Relaxed surfaces of SrCaAl4O8 (Imm2)

Miller indices refer to the conventional cell with roughly a = 8.1 Å, b = 9.0 Å, c = 5.1 Å. A slab's termination, or an adsorbate's site, needn't be the most stable one. Unless it was free, the lattice is the bulk crystal's, which may come from another functional.

A (011) slab (12 Al, 3 Ca, 24 O and 3 Sr atoms), relaxed in r2SCAN with the first 14 atoms held:
42
Lattice="6.4885 0 0 -1.5685 6.296 0 0 0 27.1965" pbc="T T F"
Sr 4.59 1.484 12.052
O 0.785 2.3 12.265
Ca 0.463 4.709 12.276
O 2.878 4.979 12.265
O -1.286 6.075 13.155
Al 1.126 1.234 13.618
Al 3.995 4.906 13.618
O 2.829 0.862 13.852
O 4.767 3.342 13.852
O 0.791 4.452 14.627
O 0.453 1.803 15.144
Al -0.449 3.308 15.067
O 3.28 5.42 15.144
Al 1.601 5.932 15.067
O 2.488 0.839 7.968
O 4.707 3.679 7.968
Ca 2.624 3.02 8.103
Sr -1.389 6.155 8.08
O 0.76 4.477 8.716
Al -0.578 3.425 9.192
Al 1.457 6.029 9.192
O 0.155 1.864 9.542
O 3.148 5.695 9.542
O 2.79 2.89 10.383
O 2.287 0.232 10.749
Al 1.465 1.785 10.723
O 5.248 4.021 10.749
Al 3.542 4.443 10.723
Sr 2.705 2.957 16.421
Ca -1.511 6.251 16.498
O 2.514 0.125 16.639
O 5.406 3.827 16.639
O 4.812 1.31 17.36
Al 3.681 0.128 17.988
Al 5.685 2.693 17.988
O 0.887 2.21 18.144
O 2.989 4.901 18.144
Al 1.301 1.02 19.306
Al 4.245 4.787 19.306
O 2.904 0.592 19.455
O 5.048 3.335 19.455
O -1.547 6.279 19.671

A (110) slab (16 Al, 4 Ca, 32 O and 4 Sr atoms), relaxed in r2SCAN:
56
Lattice="4.9849 0 0 0 11.9813 0 0 0 27.308" pbc="T T F"
O 0.506 2.09 7.141
Sr 4.969 11.923 7.945
Al 4.906 3.104 8.315
O 4.473 9.529 8.32
Al 2.842 9.431 8.649
O 4.725 4.71 8.822
O 2.123 11.011 8.854
O 2.124 8.249 9.62
O 4.356 2.135 9.664
Al 0.195 5.483 10.299
O 1.933 5.521 10.524
Al 2.588 11.618 10.471
O 4.35 11.577 10.508
Ca 0.287 9.292 10.615
Ca 2.773 3.385 10.846
O 4.438 7.018 10.808
Al 2.672 7.067 10.796
O 1.795 1.151 10.857
Al 0.045 1.142 10.951
O 4.644 4.469 11.662
O 2.077 10.478 11.675
O 2.131 7.722 12.372
O 4.464 1.764 12.488
Al 0.129 3.34 12.901
Al 2.64 9.332 12.875
O 1.878 3.276 12.988
O 4.405 9.321 12.955
Sr 0.054 6.663 13.424
Sr 2.547 0.652 13.884
O 4.37 4.039 14.32
Al 2.621 3.974 14.407
Al 0.147 9.964 14.433
O 1.913 9.975 14.353
O 1.972 5.551 14.82
O 4.623 11.574 14.936
O 2.152 2.846 15.646
O 4.57 8.818 15.633
Al 2.538 6.172 16.357
Al 0.18 0.247 16.512
O 1.945 0.296 16.5
Ca 0.281 3.929 16.462
O 4.288 6.164 16.451
Ca 2.78 10.004 16.693
O 4.425 1.793 16.784
Al 0.095 7.678 16.837
O 1.857 7.719 16.8
Al 2.688 1.831 17.009
O 1.864 5.179 17.644
O 4.617 11.047 17.688
O 2.232 2.605 18.486
O 4.616 8.285 18.454
Al 0.349 9.865 18.659
Al 2.413 4.21 18.993
O 1.981 9.767 18.988
Sr 2.477 7.372 19.363
O 2.999 5.225 20.166

A (100) slab (12 Al, 3 Ca, 24 O and 3 Sr atoms), relaxed in r2SCAN with the first 14 atoms held:
42
Lattice="4.9849 0 0 0 8.9278 0 0 0 25.8121" pbc="T T F"
O 4.511 4.464 11.695
Al 2.581 1.486 11.787
O 4.342 1.511 11.822
Al 2.581 7.442 11.787
O 4.342 7.417 11.822
O 1.85 2.953 12.417
O 1.85 5.975 12.417
O 2.019 0 12.543
Al 0.088 2.978 12.452
Al 0.088 5.95 12.452
Sr 4.942 0 14.117
O 4.556 2.954 14.117
Ca 2.707 4.464 14.117
O 4.556 5.974 14.117
O 1.823 2.939 7.804
O 1.823 5.989 7.804
O 1.884 0 7.903
Al 0.174 2.952 8.104
Al 0.174 5.976 8.104
Al 2.532 1.479 8.449
Al 2.532 7.449 8.449
O 4.269 1.582 8.475
O 4.269 7.346 8.475
O 4.5 4.464 8.55
Ca 0.252 0 10.013
O 2.019 1.603 10.138
O 2.019 7.324 10.138
Sr 2.485 4.464 10.19
O 1.877 2.951 15.727
O 1.877 5.977 15.727
Al 0.107 2.954 15.776
Al 0.107 5.974 15.776
O 1.95 0 15.962
O 4.336 1.512 16.421
O 4.336 7.416 16.421
Al 2.58 1.548 16.588
O 4.623 4.464 16.612
Al 2.58 7.38 16.588
Sr 2.2 4.464 17.806
Ca 0.53 0 17.957
O 1.943 1.832 18.172
O 1.943 7.095 18.172

A (310) slab (16 Al, 4 Ca, 32 O and 4 Sr atoms), relaxed in r2SCAN with the first 23 atoms held:
56
Lattice="4.9849 0 0 2.4924 13.975 0 0 0 25.7143" pbc="T T F"
O 1.85 5.239 11.037
Al 5.073 5.225 10.997
O 4.556 11.386 11.097
O 4.511 3.585 11.297
Ca 2.707 12.833 11.528
O 2.019 8.105 11.76
O 2.063 0.304 11.96
O 4.342 6.451 12.02
Al 2.581 6.466 12.06
Al 5.073 10.933 12.699
O 6.835 10.899 12.726
Sr 2.45 3.135 12.805
Al 2.581 9.313 12.91
O 4.342 9.347 12.884
Al 5.073 13.78 13.549
O 2.063 5.966 13.649
O 6.835 13.795 13.589
O 4.511 12.141 13.849
Ca 5.199 7.413 14.081
O 4.511 2.686 14.312
O 2.063 8.86 14.512
O 1.85 1.032 14.572
Al 5.073 1.046 14.613
Sr 4.834 0.177 8.159
O 4.217 10.874 8.344
O 4.434 2.521 8.514
Al 2.632 10.443 8.803
O 2.019 8.924 8.957
Ca 2.946 4.292 9.14
O 4.615 13.616 9.161
O 6.793 11.922 9.275
O 4.566 5.728 9.412
Al 5.033 11.891 9.479
Al 5.075 2.406 10.131
Sr 5.006 8.166 10.059
O 1.852 2.365 10.189
Al 2.615 0.813 10.406
O 4.387 0.772 10.48
O 4.364 5.339 15.309
Al 2.637 5.616 15.28
Sr 2.58 11.7 15.259
O 1.896 4.01 15.405
Al 5.159 3.83 15.565
O 4.357 0.244 16.13
O 4.312 9.047 16.147
Al 2.625 8.521 16.152
Ca 2.764 2.269 16.373
O 2.196 6.88 16.353
Al 5.283 10.174 16.938
O 5.062 11.882 16.92
O 5.014 2.673 16.977
O 1.943 9.854 17.088
O 1.887 0.641 17.535
Al 5.622 13.438 17.514
Al 0.228 0.984 17.61
O 6.785 13.961 18.663

A (101) slab (24 Al, 6 Ca, 48 O and 6 Sr atoms), relaxed in r2SCAN with the first 36 atoms held:
84
Lattice="6.4885 0 0 -0.6926 12.9584 0 0 0 28.088" pbc="T T F"
Ca 3.946 2.41 11.757
Ca 3.6 8.889 11.757
O 4.283 0.009 11.929
O 6.362 2.202 11.929
O 3.936 6.488 11.929
O 6.015 8.681 11.929
O 1.762 4.481 12.006
O 1.416 10.96 12.006
Al 0.99 3.166 12.883
Al 3.034 5.322 12.883
Al 0.643 9.645 12.883
Al 2.688 11.801 12.883
O 2.197 1.988 13.326
O 4.274 4.179 13.326
O 1.851 8.467 13.326
O 3.928 10.658 13.326
Sr -0.33 6.464 13.654
Sr -0.676 12.943 13.654
O 0.274 3.809 14.359
O 2.353 6.002 14.359
O -0.072 10.288 14.359
O 2.007 12.481 14.359
Al 3.04 1.222 14.646
O 4.744 1.654 14.569
Al 5.085 3.378 14.646
Al 2.694 7.701 14.646
O 4.398 8.133 14.569
Al 4.738 9.857 14.646
Ca 2.031 4.225 15.986
Ca 1.685 10.704 15.986
O 2.368 1.825 16.159
O 4.447 4.017 16.159
O -0.153 6.296 16.235
O 2.022 8.304 16.159
O 4.1 10.497 16.159
O -0.499 12.775 16.235
O 3.319 9.225 7.859
O 3.529 2.796 7.951
Al 2.691 7.954 8.784
Al 4.47 10.03 8.824
O 2.858 12.639 8.818
Al 3.195 1.374 8.922
O 0.131 2.956 8.885
Al 4.928 3.146 8.936
O 3.381 6.455 9.055
O -0.488 9.338 9.053
Sr 1.87 4.388 9.458
Sr 1.195 11.186 9.64
O 4.774 1.577 9.856
O -0.34 6.546 10.04
O -0.612 12.796 10.017
O 1.807 8.515 10.131
Al 0.294 1.637 10.224
O 2.081 1.827 10.18
O 4.351 4.232 10.184
O 3.893 10.759 10.241
Al 4.111 12.614 10.235
Al 4.545 5.941 10.327
Al 0.083 8.196 10.31
Al 1.513 0.621 17.079
Al 5.569 4.968 17.145
Al 5.178 11.468 17.149
Al 1.134 7.149 17.175
O 0.254 3.731 17.523
O 2.425 6.02 17.489
Sr 4.319 8.07 17.545
O 2.109 12.484 17.549
O -0.046 10.379 17.628
Sr 4.549 1.996 17.686
O 2.702 9.728 18.39
O 0.847 1.243 18.574
O 4.829 5.601 18.621
O 0.405 7.946 18.609
O 2.797 3.436 18.66
Al 0.989 9.597 18.808
Al 2.735 11.434 18.805
O 4.431 12.011 18.761
Al 1.087 2.99 18.925
Al 3.09 5.198 18.946
O 1.306 11.111 19.92
Ca -0.277 12.643 20.001
O 0.171 3.339 20.316
Ca 0.142 5.501 20.336
O 2.249 5.796 20.293

A (211) slab (16 Al, 4 Ca, 32 O and 4 Sr atoms), relaxed in r2SCAN with the first 25 atoms held:
56
Lattice="6.4885 0 0 -2.2612 9.3105 0 0 0 26.8278" pbc="T T F"
Al 3.17 6.982 11.188
O 0.193 0.993 11.278
Al 1.465 2.141 11.678
Sr 4.59 3.508 11.845
O 2.829 5.411 11.903
Ca 0.117 8.346 11.997
Al 1.126 5.061 12.167
O 2.532 8.239 12.245
O 2.706 1.324 12.591
Al 5.91 0.22 12.657
O 0.785 3.417 12.684
O 0.453 6.285 13.241
O -1.632 8.682 13.586
O 5.194 1.464 13.68
Al 3.516 1.21 14.131
O 4.767 4.531 14.222
Al -0.449 5.679 14.621
Sr 2.675 7.047 14.789
O 0.914 8.949 14.846
Ca 0.463 2.573 14.94
Al -0.789 8.599 15.111
O 2.878 2.467 15.188
O 0.791 4.862 15.534
Al 3.995 3.758 15.6
O -1.13 6.956 15.627
O 0.673 3.575 7.979
O 4.175 0.311 8.158
O -0.185 7.201 8.402
Al -0.794 3.596 8.75
Al 1.15 8.201 8.867
O 4.564 4.905 8.994
Sr 0.111 0.04 9.055
Ca 2.164 4.725 9.072
Al 3.503 1.425 9.451
O 5.031 2.283 9.629
Al -0.867 6.179 9.624
O 2.383 7.173 9.61
O 2.598 0.011 10.02
O 2.457 2.689 10.263
O 0.257 5.139 10.584
O -1.641 7.237 10.797
O 0.637 0.443 16.131
O 5.238 2.962 16.559
O 3.254 5.064 16.584
Al 1.568 4.947 17.078
Al 0.245 0.097 17.787
O 3.055 8.188 17.841
Ca 4.908 6.014 17.898
O 0.888 6.345 17.891
O 1.276 3.491 17.966
Al 1.312 7.988 18.026
Al -0.414 3.033 18.17
Sr 3.277 2.203 18.276
O -0.125 8.959 18.278
O 6.057 1.379 18.718
O 4.921 4.076 18.933
